Relaxed structures: F-43m TiNiSn(110) on I-42d CuInSe2(110)

2 cells of TiNiSn(110) on 1 of CuInSe2(110), with [1-1-2] along [1-11]; the film is strained by −1.5% and −1.8% in the plane and +1.3% along its normal. The learned potential PET-MAD placed the film on the substrate, for up to three pairs of terminations. DFT then relaxed up to 6 Å on each side of the interface, with the rest of the substrate held and the rest of the film rigid, and the same atoms of each slab alone.

The interface (11 Cu, 11 In, 22 Ni, 22 Se, 22 Sn and 22 Ti atoms), relaxed in r2SCAN+rVV10:
110
Lattice="7.1032 0 0 -2.3901 6.689 0 0 0 57.6" pbc="T T F"
Se 2.552 0.927 6.82
Se 4.715 4.078 6.987
Cu 2.667 3.074 7.708
In -1.908 6.515 7.691
Cu 3.309 0.126 8.929
Se 1.193 4.343 9.032
In 5.916 3.265 9.134
Se 5.732 0.689 9.264
Se 2.285 0.762 11.033
Cu 4.705 6.684 11.139
In 2.359 3.377 11.156
Se 4.801 4.273 11.29
Se 5.988 0.937 13.081
In 3.552 0 13.204
Cu -1.195 3.345 13.204
Se 1.099 4.08 13.328
Se 4.65 4.08 15.126
In 0 0 15.25
Cu 2.357 3.345 15.25
Se 2.436 0.937 15.373
Se 1.241 4.282 17.172
Cu 3.552 0 17.296
In -1.195 3.345 17.296
Se 5.845 0.735 17.419
Se 2.294 0.735 19.218
Cu 0 0 19.341
In 2.357 3.345 19.341
Se 4.793 4.282 19.465
Se 5.988 0.937 21.263
In 3.552 0 21.387
Cu -1.195 3.345 21.387
Se 1.099 4.08 21.511
Se 4.543 4.068 23.234
In -2.357 6.668 23.385
Cu 2.266 3.252 23.456
Se 2.479 0.86 23.614
In 5.817 3.423 25.38
Se 1.22 4.144 25.418
Se 5.883 0.757 25.531
Cu 1.222 6.53 25.501
Cu 0.162 0.224 27.39
Se 2.922 0.892 27.581
In 1.056 2.793 27.73
Se 4.965 4.482 27.686
Sn 6.274 1.196 29.54
Ti 3.858 2.889 29.458
Ni -0.796 3.759 29.516
Ti -0.819 6.246 29.51
Ni 3.9 0.447 29.638
Sn 1.646 4.667 29.627
Ni 0.397 0.381 31.632
Ti 0.379 2.901 31.639
Sn 5.13 4.545 31.633
Sn 2.759 1.223 31.693
Ni 2.763 3.724 31.672
Ti 2.751 6.258 31.68
Ni -0.799 3.733 33.746
Ni 3.954 0.385 33.77
Sn 6.346 1.209 33.76
Ti 3.957 2.89 33.77
Sn 1.591 4.548 33.763
Ti -0.799 6.224 33.762
Ni 0.401 0.385 35.868
Sn 2.786 1.206 35.868
Ti 0.4 2.887 35.868
Ni 2.757 3.729 35.868
Sn 5.142 4.551 35.868
Ti 2.757 6.232 35.868
Ni 3.952 0.385 37.979
Sn 6.337 1.206 37.979
Ti 3.952 2.887 37.979
Ni -0.794 3.729 37.979
Sn 1.591 4.551 37.979
Ti -0.795 6.232 37.979
Ni 0.401 0.385 40.091
Sn 2.786 1.206 40.09
Ti 0.4 2.887 40.09
Ni 2.757 3.729 40.091
Sn 5.142 4.551 40.09
Ti 2.757 6.232 40.09
Ni 3.952 0.385 42.202
Sn 6.337 1.206 42.201
Ti 3.952 2.887 42.202
Ni -0.794 3.729 42.202
Sn 1.591 4.551 42.201
Ti -0.795 6.232 42.202
Ni 0.401 0.385 44.313
Sn 2.786 1.206 44.313
Ti 0.4 2.887 44.313
Ni 2.757 3.729 44.313
Sn 5.142 4.551 44.313
Ti 2.757 6.232 44.313
Ni 3.952 0.385 46.404
Sn 6.336 1.208 46.424
Ti 3.949 2.891 46.401
Ni -0.795 3.73 46.404
Sn 1.589 4.552 46.424
Ti -0.798 6.235 46.401
Ni 0.404 0.383 48.527
Sn 2.777 1.214 48.485
Ni 2.761 3.728 48.527
Sn 5.134 4.559 48.485
Ti 0.402 2.888 48.561
Ti 2.759 6.232 48.561
Ni 4.007 0.346 50.506
Ti 4.025 2.838 50.503
Ni -0.74 3.691 50.506
Ti -0.721 6.183 50.503
Sn 6.416 1.151 50.804
Sn 1.669 4.496 50.804

The strained slab of F-43m TiNiSn(110) alone (22 Ni, 22 Sn and 22 Ti atoms), relaxed in r2SCAN+rVV10:
66
Lattice="7.1032 0 0 -2.3901 6.689 0 0 0 34.56" pbc="T T F"
Sn 6.454 1.103 6.53
Sn 1.708 4.448 6.53
Ni 3.993 0.335 6.883
Ti 4.038 2.806 6.88
Ni -0.753 3.679 6.883
Ti -0.709 6.15 6.88
Ni 0.419 0.351 8.826
Ti 0.381 2.88 8.795
Ni 2.776 3.695 8.826
Ti 2.738 6.225 8.795
Sn 2.764 1.201 8.898
Sn 5.121 4.545 8.898
Sn 6.346 1.18 10.937
Sn 1.599 4.525 10.937
Ni 3.954 0.363 10.967
Ti 3.96 2.861 10.964
Ni -0.792 3.707 10.967
Ti -0.786 6.205 10.964
Ni 0.399 0.365 13.059
Sn 2.784 1.187 13.058
Ti 0.399 2.868 13.058
Ni 2.756 3.71 13.059
Sn 5.141 4.532 13.058
Ti 2.755 6.213 13.058
Ni 3.951 0.365 15.17
Sn 6.336 1.187 15.169
Ti 3.95 2.868 15.169
Ni -0.796 3.71 15.17
Sn 1.589 4.532 15.169
Ti -0.796 6.213 15.169
Ni 0.399 0.365 17.281
Sn 2.784 1.187 17.281
Ti 0.399 2.868 17.281
Ni 2.756 3.71 17.281
Sn 5.141 4.532 17.281
Ti 2.755 6.213 17.281
Ni 3.951 0.365 19.392
Sn 6.336 1.187 19.392
Ti 3.95 2.868 19.392
Ni -0.796 3.71 19.392
Sn 1.589 4.532 19.392
Ti -0.796 6.213 19.392
Ni 0.399 0.365 21.503
Sn 2.784 1.187 21.503
Ti 0.399 2.868 21.503
Ni 2.756 3.71 21.503
Sn 5.141 4.532 21.503
Ti 2.755 6.213 21.503
Ni 3.951 0.366 23.594
Sn 6.335 1.188 23.615
Ti 3.947 2.871 23.592
Ni -0.796 3.71 23.594
Sn 1.588 4.533 23.615
Ti -0.799 6.216 23.592
Ni 0.403 0.364 25.717
Sn 2.776 1.195 25.675
Ni 2.759 3.708 25.717
Sn 5.132 4.539 25.675
Ti 0.4 2.869 25.751
Ti 2.757 6.213 25.751
Ni 4.006 0.327 27.697
Ti 4.024 2.819 27.693
Ni -0.741 3.671 27.697
Ti -0.723 6.164 27.693
Sn 6.414 1.132 27.994
Sn 1.668 4.477 27.994
